Relaxed structures: C2/m Sb2AsS2(20-1) on R3m BaTiO3(11-20)

2 cells of Sb2AsS2(20-1) on 4 of BaTiO3(11-20), with [010] along [1-10-1]; the film is strained by +1.5% and −0.9% in the plane and −0.1% along its normal. The learned potential PET-MAD placed the film on the substrate, for up to three pairs of terminations. DFT then relaxed up to 6 Å on each side of the interface, with the rest of the substrate held and the rest of the film rigid, and the same atoms of each slab alone.

The strained slab of C2/m Sb2AsS2(20-1) alone (20 As, 40 S and 40 Sb atoms), relaxed in r2SCAN+rVV10:
100
Lattice="4.0016 0 0 0.0614 22.6578 0 0 0 38.4" pbc="T T F"
Sb 2.417 2.984 6.946
Sb 0.447 14.313 6.947
S 0.403 0.102 7.133
As 0.417 4.794 7.138
Sb 0.439 9.456 7.149
S 2.434 11.431 7.131
As 2.449 16.123 7.139
Sb 2.471 20.784 7.152
S 2.433 7.634 7.415
S 0.463 18.962 7.414
S 2.408 2.259 9.297
S 0.438 13.588 9.298
Sb 0.398 0.416 9.541
As 0.421 5.11 9.549
Sb 2.43 11.745 9.539
As 2.452 16.439 9.549
S 0.435 9.775 9.555
S 2.467 21.104 9.557
Sb 2.423 6.91 9.803
Sb 0.453 18.238 9.802
Sb 0.418 3.075 12.311
Sb 2.449 14.404 12.311
S 2.398 0.202 12.548
S 0.427 11.531 12.548
As 2.419 4.868 12.565
Sb 2.429 9.537 12.577
As 0.449 16.197 12.565
Sb 0.459 20.866 12.577
S 0.428 7.736 12.848
S 2.459 19.065 12.848
S 0.408 2.376 14.714
S 2.44 13.705 14.714
Sb 2.406 0.565 14.967
As 2.42 5.233 14.982
S 2.434 9.898 14.994
Sb 0.436 11.894 14.967
As 0.45 16.562 14.982
S 0.464 21.226 14.994
Sb 0.422 7.025 15.243
Sb 2.453 18.354 15.243
Sb 2.419 3.186 17.74
Sb 0.449 14.515 17.74
S 0.397 0.314 17.977
As 0.418 4.979 17.994
Sb 0.428 9.648 18.006
S 2.429 11.642 17.977
As 2.45 16.308 17.994
Sb 2.459 20.977 18.006
S 2.429 7.847 18.277
S 0.459 19.176 18.277
S 2.409 2.488 20.143
S 0.439 13.817 20.143
Sb 0.405 0.677 20.396
As 0.419 5.345 20.41
S 0.434 10.009 20.423
Sb 2.437 12.006 20.396
As 2.451 16.673 20.41
S 2.465 21.338 20.423
Sb 2.423 7.137 20.672
Sb 0.453 18.466 20.672
Sb 0.418 3.298 23.169
Sb 2.45 14.627 23.169
S 2.398 0.425 23.405
As 2.42 5.091 23.423
Sb 2.429 9.76 23.435
S 0.428 11.754 23.405
As 0.45 16.42 23.423
Sb 0.459 21.089 23.435
S 0.428 7.959 23.706
S 2.46 19.288 23.706
S 0.409 2.599 25.572
S 2.44 13.928 25.572
Sb 2.406 0.788 25.824
As 2.42 5.456 25.839
Sb 0.436 12.117 25.824
As 0.45 16.785 25.839
S 2.435 10.12 25.852
S 0.465 21.449 25.852
Sb 0.422 7.248 26.1
Sb 2.454 18.577 26.1
Sb 2.411 3.396 28.621
Sb 0.441 14.725 28.621
S 0.402 0.559 28.824
S 2.434 11.888 28.824
As 0.414 5.19 28.858
Sb 0.426 9.911 28.853
As 2.446 16.519 28.858
Sb 2.457 21.24 28.853
S 2.429 8.079 29.085
S 0.459 19.408 29.085
S 2.398 2.686 31.005
S 0.428 14.014 31.005
Sb 0.392 0.866 31.242
Sb 2.423 12.194 31.242
As 0.421 5.568 31.253
S 0.427 10.217 31.262
As 2.453 16.897 31.253
S 2.458 21.546 31.262
Sb 2.423 7.366 31.436
Sb 0.453 18.695 31.436
